Relaxed structures from a DFT study of interstitial O in a stack of amorphous Al2O3 between Ru(0001) electrodes

They can include metastable forms and reference structures, such as a clean host or a free molecule. Learned potentials proposed many of the starting structures, and made any amorphous part.

A periodic cell (Al56O85Ru75), relaxed in r2SCAN:
216
Lattice="9.7515 0 0 0.3751 9.7442 0 0.039 -0.5959 27.3026" pbc="T T T"
Ru 3.343 0.396 0.025
Ru 5.957 1.019 0.042
Ru 8.57 1.693 -0.003
Ru 1.433 2.353 0.029
Ru 4.014 2.95 0.014
Ru 9.349 4.251 0.011
Ru 2.152 4.984 0.043
Ru 4.777 5.54 0
Ru 0.332 6.83 0.012
Ru 5.531 8.196 0.035
Ru 0.301 1.225 2.039
Ru 8.181 3.193 2.038
Ru 6.328 5.158 2.022
Ru 7.067 7.745 2.05
Ru 2.558 9.054 2.041
Ru 7.444 0.59 2.063
Ru 2.938 1.906 2.095
Ru 5.569 2.567 2.057
Ru 1.038 3.842 2.119
Ru 3.686 4.49 2.086
Ru 8.941 5.801 2.067
Ru 1.809 6.48 2.053
Ru 4.43 7.091 2.067
Ru 9.691 8.387 2.051
Ru 5.189 9.686 2.066
Ru 3.324 0.364 4.207
Ru 5.933 1.041 4.218
Ru 8.575 1.667 4.205
Ru 1.296 2.176 4.183
Ru 4.251 2.934 4.183
Ru 6.692 3.624 4.207
Ru 9.273 4.303 4.212
Ru 2.136 5.133 4.18
Ru 4.863 5.622 4.192
Ru 7.442 6.233 4.231
Ru 0.29 6.881 4.218
Ru 2.933 7.551 4.199
Ru 5.56 8.192 4.217
Ru 8.192 8.825 4.212
Ru 1.044 9.481 4.228
O 2.549 3.422 5.123
Ru 4.799 -0.042 6.34
Ru 7.424 0.613 6.376
Ru 0.285 1.235 6.424
Ru 5.607 2.533 6.386
Ru 8.201 3.21 6.401
Ru 3.768 4.578 6.409
Ru 6.307 5.146 6.353
Ru 8.95 5.787 6.388
Ru 1.783 6.493 6.368
Ru 4.441 7.08 6.383
Ru 7.054 7.736 6.396
Ru 9.684 8.382 6.392
Ru 2.565 9.058 6.407
Ru 2.965 1.79 6.478
Ru 0.942 3.866 6.452
Ru 5.893 1 8.436
Ru 4.079 3.01 8.435
Ru 6.658 3.625 8.432
Ru 2.204 4.972 8.446
Ru 4.812 5.617 8.441
Ru 7.443 6.245 8.441
Ru 2.9 7.487 8.433
Ru 8.194 8.798 8.417
Ru 1.099 9.458 8.441
Ru 3.274 0.345 8.519
Ru 8.554 1.616 8.46
Ru 1.444 2.304 8.507
Ru 9.334 4.31 8.513
Ru 0.304 6.872 8.476
Ru 5.543 8.177 8.451
O 4.773 -0.066 9.948
O 6.259 3.385 10.325
O 8.636 1.121 10.499
Al 2.679 4.017 10.681
Al 7.821 7.208 10.818
O 1.556 2.511 11.054
Al 9.524 2.49 11.115
O 8.92 4.19 11.123
Al 7.103 4.432 11.39
O 7.282 8.797 11.356
Al 5.254 -0.068 11.676
O 6.58 6.123 11.651
O 3.985 3.64 11.897
Al 7.879 0.481 11.992
O 1.864 5.047 11.969
Al 9.9 5.212 12.223
O 9.082 6.772 12.155
O 3.924 1.054 12.447
O 6.317 1.209 12.373
Al 2.341 1.799 12.466
O 9.12 1.952 12.789
Al 5.323 2.66 12.764
O 4.929 8.447 12.786
O 6.888 3.647 12.943
Al 5.687 6.843 13.022
O 1.615 0.357 13.198
Al 3.104 4.569 13.255
O 9.005 9.241 13.305
O 4.273 5.942 13.481
Al 3.286 -0.295 13.685
Al 8.746 7.576 13.743
O 2.352 2.927 13.794
O 9.464 4.496 13.808
Al 9.739 0.671 14.028
Al 8.169 3.206 14.172
O 7.043 7.204 14.225
O 4.838 3.191 14.424
O 2.335 5.24 14.761
O 10 7.001 14.893
O 3.262 8.173 14.948
O 8.538 1.636 15.111
O 3.684 0.733 15.187
Al 0.625 5.224 15.151
Al 3.624 6.399 15.202
Al 3.326 2.502 15.251
O 0.556 -0.138 15.558
O 7.345 4.018 15.605
O 5.266 5.949 15.829
Al 5.554 4.14 15.887
Al 6.641 7.304 16.007
Al 1.213 7.915 16.104
O 1.87 2.321 16.419
O 7.948 8.65 16.421
Al 3.847 9.202 16.377
Al 7.739 0.7 16.468
O 3.959 3.558 16.626
O 9.779 4.764 16.65
O 6.228 1.417 16.84
O 2.568 6.805 16.756
Al 0.884 0.987 16.874
O 5.302 8.352 16.877
Al 8.126 4.59 17.158
O 7.515 6.351 17.344
O 2.131 -0.183 17.595
O 0.457 8.011 17.719
O 9.078 1.183 17.754
Al 2.678 3.091 17.813
O 6.18 3.99 17.811
Al 8.515 7.674 18.112
Al 5.635 2.278 18.168
Al 2.976 6.255 18.351
Al 5.643 7.881 18.546
O 4.72 6.359 18.607
O 3.905 1.965 18.65
O 8.628 3.941 18.838
O 2.545 4.637 18.815
O 1.244 2.554 18.999
O 7.222 8.573 19.021
Al 1.529 8.745 18.978
Al 9.217 2.259 19.213
Al 5.625 4.989 19.163
O 6.62 1.669 19.611
O 2.543 7.426 19.576
O 4.902 8.916 19.734
O 9.042 6.796 19.766
Al 1.658 3.871 20.14
O 10.042 9.162 20.143
Al 8.51 5.135 20.233
O 6.747 5.858 20.174
Al 6.128 0.008 20.267
Al 3.418 1.46 20.264
O 5.022 3.834 20.274
O 2.242 0.151 20.477
Al 3.576 8.232 20.813
Al 6.255 2.873 20.935
O 9.414 1.822 21.033
Al 8.894 8.066 21.059
O 2.692 2.869 21.15
O 7.771 3.806 21.2
O 0.524 4.752 21.157
O 4.817 1.012 21.293
Al 0.711 0.367 21.548
O 7.261 -0.431 21.57
O 4.875 7.295 21.799
Al 6.296 6.216 21.851
O 7.96 6.774 22.283
O 2.586 8.058 22.312
Al 8.419 2.603 22.362
O 6.491 2.361 22.606
O 9.886 8.795 22.574
Al 2.647 2.718 22.885
Al 0.596 4.791 22.946
O 1.644 1.27 23.014
Al 5.026 0.933 23.063
O 5.949 5.054 23.133
Al 7.941 -0.168 23.33
Al 4.12 7.735 23.4
O 4.207 2.429 23.586
O 9.112 3.755 23.566
O 2.144 4.237 23.576
Al 1.446 7.764 23.642
O 3.778 -0.231 23.72
O 8.664 1.386 23.697
O 0.401 6.337 23.726
Al 5.653 3.445 23.884
O 6.285 0.208 23.968
Al 8.46 6.694 24
Al 2.275 0.397 24.448
O 2.964 6.758 24.371
O 5.627 7.424 24.354
O 8.272 8.298 24.655
Al 5.925 5.791 24.883
Al 8.558 2.674 24.997
Al 2.881 5.114 25.033
O 1.505 8.94 24.958
O 6.81 3.04 25.145
O 4.628 4.595 25.109
O 7.648 5.696 25.144
Al 6.546 8.723 25.197
O 2.819 1.333 25.821
Ru 1.113 8.847 27.206
Ru 6.721 3.019 27.257
Ru 7.531 5.666 27.277
Ru 3.002 6.953 27.286
Ru 8.251 8.266 27.282

A periodic cell (Al56O85Ru75), relaxed in r2SCAN:
216
Lattice="9.7515 0 0 0.3751 9.7442 0 0.039 -0.5959 27.3026" pbc="T T T"
Ru 3.357 0.398 0.012
Ru 8.584 1.699 0.013
Ru 1.438 2.335 0.01
Ru 2.142 4.992 0.003
Ru 5.539 8.22 0.041
Ru 5.962 1.026 0.062
Ru 8.179 3.206 2.045
Ru 0.998 3.809 2.038
Ru 3.756 4.485 2.002
Ru 6.331 5.171 2.019
Ru 1.806 6.534 1.995
Ru 2.568 9.071 2.047
Ru 4.819 -0.045 2.08
Ru 7.455 0.604 2.082
Ru 0.316 1.24 2.056
Ru 2.949 1.921 2.1
Ru 5.562 2.57 2.08
Ru 8.956 5.811 2.069
Ru 4.437 7.09 2.065
Ru 7.078 7.758 2.053
Ru 9.699 8.401 2.055
Ru 2.196 4.947 3.854
Ru 3.306 0.408 4.228
Ru 5.952 1.06 4.234
Ru 8.582 1.705 4.214
Ru 1.448 2.334 4.22
Ru 4.08 2.998 4.206
Ru 6.698 3.647 4.216
Ru 9.308 4.285 4.206
Ru 4.837 5.595 4.198
Ru 7.449 6.238 4.232
Ru 0.305 6.91 4.201
Ru 2.951 7.571 4.183
Ru 5.567 8.18 4.224
Ru 8.21 8.841 4.218
Ru 1.069 9.489 4.241
O 2.176 4.922 5.733
Ru 4.815 -0.035 6.329
Ru 7.444 0.624 6.372
Ru 0.325 1.251 6.404
Ru 2.948 1.931 6.446
Ru 5.579 2.541 6.371
Ru 8.196 3.219 6.401
Ru 6.335 5.165 6.359
Ru 8.974 5.802 6.398
Ru 4.441 7.09 6.399
Ru 7.067 7.749 6.397
Ru 9.678 8.399 6.396
Ru 2.573 9.079 6.411
Ru 3.86 4.472 6.526
Ru 1.775 6.639 6.488
Ru 0.933 3.728 6.568
Ru 5.904 0.995 8.423
Ru 6.671 3.64 8.43
Ru 8.202 8.829 8.423
Ru 3.328 0.377 8.481
Ru 8.57 1.625 8.46
Ru 4.101 2.979 8.494
Ru 2.214 4.977 8.514
Ru 4.851 5.659 8.489
Ru 7.467 6.255 8.462
Ru 0.298 6.903 8.519
Ru 2.94 7.525 8.484
Ru 5.556 8.199 8.462
Ru 1.1 9.469 8.46
Ru 1.491 2.289 8.558
Ru 9.295 4.338 8.556
O 4.784 -0.056 9.96
O 6.227 3.394 10.317
O 8.636 1.117 10.502
Al 2.678 4.022 10.703
Al 7.814 7.202 10.824
O 1.555 2.5 11.064
Al 9.524 2.481 11.126
O 8.918 4.18 11.119
Al 7.094 4.43 11.381
O 7.278 8.789 11.371
Al 5.252 -0.074 11.688
O 6.571 6.118 11.658
O 3.982 3.634 11.915
Al 7.876 0.472 11.995
O 1.859 5.038 11.994
Al 9.894 5.207 12.226
O 9.076 6.765 12.16
O 6.317 1.206 12.378
O 3.923 1.046 12.456
Al 2.344 1.795 12.477
O 9.118 1.951 12.796
Al 5.325 2.656 12.771
O 4.926 8.442 12.8
O 6.889 3.644 12.937
Al 5.685 6.837 13.031
O 1.614 0.353 13.203
Al 3.103 4.562 13.272
O 9.007 9.237 13.308
O 4.269 5.939 13.493
Al 8.748 7.572 13.747
Al 3.655 9.443 13.693
O 2.352 2.918 13.806
O 9.461 4.492 13.811
Al 9.737 0.669 14.033
Al 8.168 3.203 14.171
O 7.045 7.199 14.23
O 4.841 3.186 14.43
O 2.338 5.23 14.778
O 10.008 6.999 14.893
O 3.243 8.17 14.96
O 8.534 1.634 15.113
O 3.688 0.726 15.191
Al 0.625 5.22 15.153
Al 3.624 6.393 15.213
Al 3.331 2.495 15.259
O 0.554 -0.135 15.562
O 7.346 4.016 15.602
O 5.269 5.946 15.835
Al 5.557 4.137 15.888
Al 6.644 7.3 16.009
Al 1.233 7.916 16.096
O 1.876 2.317 16.424
O 7.949 8.647 16.422
Al 3.851 9.201 16.385
Al 7.741 0.697 16.469
O 3.967 3.553 16.633
O 9.778 4.758 16.651
O 6.229 1.413 16.84
O 2.575 6.797 16.765
Al 0.886 0.986 16.878
O 5.305 8.347 16.878
Al 8.126 4.585 17.158
O 7.518 6.348 17.345
O 2.134 -0.186 17.596
O 0.464 8.006 17.711
O 9.079 1.181 17.754
Al 2.683 3.088 17.817
O 6.19 3.988 17.81
Al 8.522 7.672 18.105
Al 5.639 2.278 18.167
Al 2.984 6.25 18.358
Al 5.652 7.878 18.548
O 4.727 6.357 18.613
O 3.912 1.962 18.651
O 8.634 3.94 18.838
O 2.551 4.633 18.818
O 1.247 2.55 18.999
O 7.231 8.571 19.021
Al 1.531 8.737 18.972
Al 9.219 2.256 19.213
Al 5.636 4.988 19.162
O 6.633 1.669 19.606
O 2.548 7.425 19.577
O 4.911 8.919 19.731
O 9.052 6.796 19.763
Al 1.661 3.867 20.139
O 10.049 9.163 20.138
Al 8.52 5.135 20.23
O 6.758 5.858 20.171
Al 6.137 0.009 20.263
Al 3.427 1.46 20.264
O 5.032 3.831 20.27
O 2.251 0.153 20.477
Al 3.582 8.235 20.807
Al 6.264 2.869 20.932
O 9.421 1.821 21.032
O 2.701 2.87 21.148
Al 8.901 8.068 21.054
O 7.779 3.806 21.198
O 0.529 4.752 21.155
O 4.832 1.019 21.288
Al 0.72 0.367 21.543
O 7.268 -0.43 21.568
Al 6.307 6.22 21.844
O 4.883 7.295 21.792
O 7.969 6.779 22.281
O 2.594 8.063 22.305
Al 8.429 2.604 22.359
O 6.503 2.361 22.604
O 9.893 8.795 22.569
Al 2.656 2.72 22.882
Al 0.601 4.792 22.944
O 1.651 1.273 23.008
Al 5.039 0.938 23.058
O 5.965 5.055 23.124
Al 7.949 -0.167 23.327
Al 4.131 7.741 23.39
O 4.219 2.435 23.58
O 9.119 3.754 23.565
O 2.154 4.242 23.566
Al 1.455 7.766 23.635
O 3.789 -0.227 23.705
O 8.673 1.385 23.693
O 0.411 6.34 23.722
Al 5.666 3.447 23.878
O 6.294 0.214 23.97
Al 8.472 6.701 23.998
O 5.639 7.43 24.345
Al 2.284 0.394 24.434
O 2.976 6.766 24.358
O 8.28 8.304 24.656
Al 5.941 5.796 24.862
Al 8.563 2.666 24.992
Al 2.892 5.125 25.016
O 1.515 8.942 24.951
O 6.817 3.042 25.145
O 4.64 4.606 25.094
O 7.658 5.703 25.143
Al 6.552 8.729 25.198
O 2.833 1.329 25.802
Ru 1.115 8.866 27.216
Ru 4.071 2.343 27.289
Ru 6.719 3.025 27.263
Ru 9.38 3.673 27.285
Ru 4.822 4.964 27.266
Ru 7.533 5.678 27.278
Ru 0.369 6.248 27.295
Ru 3.007 6.961 27.271
Ru 8.256 8.286 27.284

A periodic cell (Al56O85Ru75), relaxed in r2SCAN:
216
Lattice="9.7515 0 0 0.3751 9.7442 0 0.039 -0.5959 27.3026" pbc="T T T"
Ru 3.348 0.393 0.021
Ru 8.573 1.698 0.005
Ru 1.426 2.36 0.022
Ru 4.014 2.955 0.001
Ru 9.347 4.254 0.008
Ru 2.147 4.988 0.028
Ru 0.332 6.834 0.015
Ru 5.518 8.213 0.04
Ru 5.953 1.022 0.064
Ru 8.178 3.197 2.048
Ru 6.328 5.157 2.018
Ru 7.087 7.75 2.033
Ru 9.693 8.394 2.049
Ru 2.551 9.06 2.038
Ru 7.461 0.604 2.067
Ru 0.305 1.249 2.052
Ru 2.933 1.929 2.092
Ru 5.556 2.585 2.071
Ru 1.034 3.845 2.126
Ru 3.679 4.489 2.083
Ru 8.939 5.804 2.071
Ru 1.798 6.449 2.061
Ru 4.422 7.085 2.064
Ru 5.185 9.696 2.075
Ru 3.265 0.542 4.184
Ru 5.981 1.086 4.195
Ru 8.578 1.695 4.216
Ru 1.447 2.325 4.241
Ru 4.044 2.984 4.217
Ru 6.695 3.652 4.208
Ru 9.292 4.282 4.229
Ru 2.176 4.954 4.227
Ru 4.844 5.552 4.185
Ru 7.426 6.244 4.218
Ru 0.309 6.875 4.216
Ru 2.81 7.446 4.154
Ru 5.723 8.14 4.171
Ru 8.191 8.822 4.211
Ru 1.03 9.502 4.212
O 4.073 8.618 5.328
Ru 4.923 0.081 6.382
Ru 7.422 0.63 6.385
Ru 0.309 1.255 6.406
Ru 2.924 1.923 6.436
Ru 5.597 2.547 6.365
Ru 8.198 3.21 6.394
Ru 1.043 3.848 6.402
Ru 3.702 4.505 6.371
Ru 6.307 5.149 6.355
Ru 8.936 5.801 6.385
Ru 1.773 6.448 6.366
Ru 4.466 6.942 6.415
Ru 7.08 7.727 6.419
Ru 9.689 8.411 6.397
Ru 2.411 9.101 6.441
Ru 4.066 3 8.431
Ru 6.664 3.638 8.418
Ru 2.205 4.956 8.437
Ru 2.88 7.484 8.437
Ru 8.188 8.814 8.442
Ru 3.283 0.384 8.49
Ru 5.906 1.032 8.467
Ru 8.57 1.635 8.454
Ru 1.468 2.325 8.493
Ru 9.328 4.322 8.475
Ru 4.817 5.621 8.455
Ru 7.444 6.238 8.457
Ru 0.307 6.873 8.47
Ru 5.552 8.164 8.467
Ru 1.096 9.48 8.48
O 4.772 -0.065 9.939
O 6.255 3.39 10.312
O 8.656 1.107 10.494
Al 2.686 4.009 10.679
Al 7.836 7.2 10.822
O 1.564 2.506 11.055
Al 9.535 2.481 11.116
O 8.933 4.18 11.118
O 7.292 8.793 11.346
Al 7.115 4.426 11.38
Al 5.257 -0.075 11.667
O 6.594 6.117 11.653
O 3.993 3.634 11.896
Al 7.887 0.475 11.988
O 1.873 5.041 11.967
Al 9.909 5.204 12.222
O 9.095 6.767 12.157
O 3.928 1.044 12.443
O 6.322 1.205 12.358
Al 2.348 1.794 12.467
O 9.122 1.945 12.787
Al 5.333 2.658 12.76
O 4.94 8.441 12.782
O 6.898 3.642 12.935
Al 5.696 6.836 13.021
O 1.621 0.353 13.198
Al 3.112 4.565 13.253
O 9.009 9.235 13.305
O 4.282 5.936 13.48
Al 8.755 7.57 13.745
Al 3.669 9.444 13.682
O 2.362 2.922 13.793
O 9.473 4.49 13.807
Al 9.744 0.665 14.028
Al 8.176 3.203 14.17
O 7.052 7.199 14.225
O 4.848 3.186 14.421
O 2.343 5.236 14.76
O 10.008 6.997 14.896
O 3.271 8.168 14.945
O 8.544 1.633 15.111
O 3.693 0.729 15.183
Al 3.336 2.498 15.249
Al 0.633 5.219 15.151
Al 3.632 6.395 15.2
O 0.561 -0.141 15.558
O 7.352 4.016 15.602
O 5.274 5.946 15.829
Al 5.562 4.137 15.884
Al 6.649 7.302 16.007
Al 1.22 7.913 16.107
O 1.878 2.319 16.417
O 7.955 8.648 16.421
Al 3.854 9.199 16.374
Al 7.746 0.698 16.469
O 3.968 3.555 16.624
O 9.785 4.758 16.65
O 6.237 1.417 16.84
O 2.575 6.802 16.755
Al 0.892 0.985 16.871
O 5.31 8.35 16.874
Al 8.132 4.587 17.157
O 7.524 6.35 17.344
O 2.138 -0.186 17.59
O 0.465 8.011 17.722
O 9.087 1.182 17.754
Al 2.684 3.092 17.811
O 6.189 3.99 17.81
Al 8.522 7.674 18.113
Al 5.64 2.279 18.167
Al 2.983 6.257 18.351
Al 5.65 7.882 18.544
O 3.911 1.967 18.648
O 4.727 6.36 18.606
O 8.634 3.941 18.838
O 2.552 4.639 18.813
O 1.251 2.556 18.997
O 7.229 8.574 19.022
Al 1.537 8.75 18.981
Al 9.226 2.259 19.213
Al 5.632 4.991 19.16
O 6.622 1.67 19.611
O 2.549 7.427 19.576
O 4.908 8.918 19.729
O 9.046 6.797 19.768
Al 1.664 3.875 20.138
O 10.046 9.161 20.145
Al 8.517 5.136 20.232
O 6.753 5.859 20.174
Al 6.131 0.01 20.267
Al 3.421 1.464 20.262
O 5.028 3.836 20.272
O 2.243 0.155 20.463
Al 3.582 8.237 20.81
Al 6.264 2.878 20.932
O 9.42 1.822 21.033
O 2.697 2.872 21.149
Al 8.895 8.069 21.06
O 7.778 3.808 21.2
O 0.53 4.755 21.156
O 4.816 1.008 21.293
Al 0.718 0.364 21.548
O 7.264 -0.426 21.571
Al 6.3 6.22 21.849
O 4.879 7.301 21.8
O 7.96 6.783 22.286
O 2.589 8.081 22.307
Al 8.425 2.604 22.362
O 6.494 2.364 22.602
O 9.886 8.796 22.576
Al 2.649 2.72 22.884
Al 0.597 4.795 22.946
O 1.649 1.269 23.01
Al 5.03 0.938 23.061
O 5.951 5.058 23.131
Al 7.945 -0.164 23.333
Al 4.125 7.744 23.399
O 4.211 2.434 23.584
O 9.113 3.759 23.566
O 2.144 4.237 23.576
Al 1.452 7.767 23.638
O 3.785 -0.225 23.724
O 8.667 1.39 23.7
O 0.402 6.342 23.724
Al 5.657 3.448 23.881
O 6.289 0.214 23.967
Al 8.463 6.704 24.002
O 2.965 6.757 24.347
Al 2.278 0.398 24.448
O 5.628 7.429 24.362
O 8.272 8.306 24.665
Al 5.928 5.793 24.879
Al 8.559 2.68 24.999
Al 2.885 5.124 25.025
O 1.512 8.939 24.958
O 6.811 3.044 25.144
O 4.629 4.6 25.106
O 7.649 5.702 25.143
Al 6.542 8.736 25.201
O 2.814 1.341 25.819
Ru 1.109 8.865 27.224
Ru 6.721 3.022 27.26
Ru 4.813 4.946 27.298
Ru 7.533 5.667 27.272
Ru 2.998 6.961 27.299
Ru 8.257 8.282 27.27

A periodic cell (Al56O85Ru75), relaxed in r2SCAN:
216
Lattice="9.7515 0 0 0.3751 9.7442 0 0.039 -0.5959 27.3026" pbc="T T T"
Ru 3.336 0.399 0.02
Ru 5.942 1.022 0.043
Ru 1.43 2.353 0.031
Ru 4.006 2.949 0.017
Ru 9.346 4.262 0.009
Ru 2.143 4.982 0.03
Ru 0.336 6.836 0.023
Ru 5.528 8.202 0.042
Ru 7.446 0.616 2.046
Ru 8.178 3.197 2.033
Ru 6.309 5.149 1.998
Ru 7.071 7.751 2.03
Ru 9.698 8.399 2.044
Ru 2.562 9.062 2.045
Ru 4.807 -0.046 2.063
Ru 0.31 1.248 2.056
Ru 2.934 1.909 2.117
Ru 5.548 2.57 2.071
Ru 1.038 3.835 2.118
Ru 3.677 4.487 2.088
Ru 8.939 5.803 2.066
Ru 1.823 6.46 2.053
Ru 4.424 7.082 2.064
Ru 3.314 0.387 4.225
Ru 5.939 1.036 4.223
Ru 8.554 1.696 4.209
Ru 4.056 2.983 4.225
Ru 6.675 3.645 4.199
Ru 9.315 4.255 4.214
Ru 2.177 4.93 4.227
Ru 4.826 5.571 4.207
Ru 7.281 6.095 4.155
Ru 0.497 6.837 4.165
Ru 2.941 7.546 4.202
Ru 5.544 8.201 4.199
Ru 8.152 9.026 4.166
Ru 1.095 9.512 4.22
Ru 1.445 2.335 4.257
O 8.551 7.305 5.099
Ru 4.806 -0.055 6.342
Ru 7.421 0.643 6.397
Ru 0.306 1.246 6.406
Ru 2.938 1.896 6.416
Ru 5.582 2.546 6.361
Ru 8.205 3.207 6.402
Ru 1.036 3.853 6.41
Ru 3.673 4.509 6.371
Ru 6.292 5.126 6.374
Ru 8.968 5.695 6.441
Ru 1.814 6.455 6.373
Ru 4.438 7.103 6.383
Ru 9.755 8.466 6.444
Ru 2.545 9.064 6.405
Ru 6.949 7.775 6.468
Ru 5.888 1.009 8.434
Ru 4.058 3.01 8.406
Ru 6.655 3.622 8.426
Ru 2.208 4.957 8.446
Ru 4.799 5.624 8.423
Ru 2.894 7.497 8.437
Ru 3.306 0.371 8.469
Ru 8.563 1.628 8.467
Ru 1.466 2.318 8.48
Ru 9.331 4.33 8.51
Ru 7.438 6.229 8.46
Ru 0.323 6.875 8.492
Ru 5.513 8.164 8.502
Ru 8.191 8.827 8.451
Ru 1.106 9.471 8.457
O 4.767 -0.045 9.953
O 6.264 3.385 10.321
O 8.645 1.13 10.509
Al 2.695 4.007 10.683
Al 7.837 7.209 10.821
O 1.57 2.502 11.053
Al 9.542 2.483 11.136
O 8.941 4.18 11.122
Al 7.12 4.429 11.382
O 7.291 8.8 11.351
Al 5.258 -0.066 11.678
O 6.597 6.121 11.652
O 3.999 3.636 11.901
Al 7.884 0.48 11.995
O 1.877 5.041 11.967
Al 9.913 5.21 12.223
O 9.097 6.771 12.158
O 6.324 1.208 12.378
O 3.928 1.046 12.45
Al 2.35 1.795 12.472
O 9.132 1.953 12.803
Al 5.339 2.665 12.767
O 4.941 8.444 12.786
O 6.904 3.648 12.939
Al 5.698 6.839 13.021
O 1.622 0.355 13.203
Al 3.115 4.568 13.255
O 9.01 9.24 13.308
O 4.284 5.94 13.481
Al 3.296 -0.298 13.686
Al 8.755 7.574 13.746
O 2.363 2.927 13.795
O 9.475 4.496 13.809
Al 9.745 0.668 14.035
Al 8.18 3.206 14.175
O 7.052 7.202 14.227
O 4.85 3.19 14.427
O 2.344 5.242 14.759
O 10.007 7.001 14.898
O 3.273 8.171 14.947
O 8.544 1.635 15.118
O 3.691 0.732 15.188
Al 0.635 5.224 15.153
Al 3.633 6.399 15.201
Al 3.335 2.501 15.252
O 0.561 -0.14 15.562
O 7.354 4.019 15.606
O 5.273 5.949 15.831
Al 5.562 4.14 15.89
Al 6.647 7.304 16.009
Al 1.216 7.915 16.111
O 1.875 2.32 16.418
O 7.952 8.65 16.424
Al 3.851 9.202 16.378
Al 7.742 0.7 16.472
O 3.963 3.561 16.626
O 9.788 4.762 16.652
O 6.232 1.419 16.842
O 2.572 6.805 16.756
Al 0.889 0.987 16.876
O 5.307 8.352 16.877
Al 8.135 4.591 17.159
O 7.522 6.351 17.345
O 2.134 -0.185 17.596
O 0.46 8.01 17.725
O 9.082 1.181 17.758
Al 2.68 3.094 17.812
O 6.183 3.991 17.81
Al 8.517 7.675 18.116
Al 5.636 2.28 18.17
Al 2.978 6.257 18.352
Al 5.644 7.883 18.547
O 3.906 1.967 18.648
O 4.722 6.36 18.607
O 8.631 3.942 18.839
O 2.546 4.639 18.815
O 1.246 2.556 18.998
O 7.223 8.574 19.024
Al 1.531 8.748 18.983
Al 9.22 2.259 19.215
Al 5.627 4.991 19.161
O 6.619 1.669 19.612
O 2.544 7.426 19.577
O 4.901 8.919 19.732
O 9.041 6.797 19.77
Al 1.659 3.874 20.139
O 10.041 9.16 20.148
Al 8.511 5.136 20.234
O 6.747 5.859 20.176
Al 6.127 0.01 20.268
Al 3.416 1.462 20.262
O 5.022 3.834 20.27
O 2.239 0.154 20.472
Al 3.575 8.235 20.812
Al 6.256 2.875 20.934
O 9.415 1.822 21.034
O 2.692 2.871 21.149
Al 8.891 8.068 21.063
O 7.772 3.806 21.2
O 0.523 4.753 21.157
O 4.814 1.012 21.293
O 7.258 -0.429 21.572
Al 0.71 0.365 21.551
O 4.87 7.299 21.797
Al 6.293 6.22 21.851
O 7.955 6.779 22.288
O 2.582 8.069 22.31
Al 8.418 2.603 22.362
O 6.49 2.362 22.604
O 9.881 8.796 22.579
Al 2.644 2.72 22.883
Al 0.591 4.794 22.946
O 1.642 1.271 23.013
Al 5.023 0.935 23.061
O 5.941 5.054 23.127
Al 7.937 -0.167 23.334
Al 4.115 7.741 23.397
O 4.205 2.432 23.584
O 9.109 3.755 23.567
O 2.14 4.239 23.573
Al 1.443 7.767 23.644
O 3.776 -0.228 23.722
O 8.661 1.387 23.698
O 0.397 6.34 23.727
Al 5.651 3.446 23.881
O 6.281 0.212 23.968
Al 8.457 6.699 24.007
O 5.623 7.427 24.347
Al 2.272 0.399 24.45
O 2.961 6.76 24.363
O 8.264 8.303 24.665
Al 5.917 5.793 24.874
Al 8.555 2.675 24.997
Al 2.876 5.119 25.026
O 1.505 8.942 24.961
O 6.806 3.038 25.143
O 4.622 4.596 25.102
O 7.636 5.694 25.138
Al 6.532 8.727 25.197
O 2.811 1.34 25.822
Ru 1.107 8.859 27.232
Ru 8.624 1.099 27.298
Ru 6.717 3.014 27.254
Ru 4.808 4.946 27.281
Ru 7.535 5.667 27.269
Ru 2.988 6.959 27.288
Ru 8.255 8.272 27.275
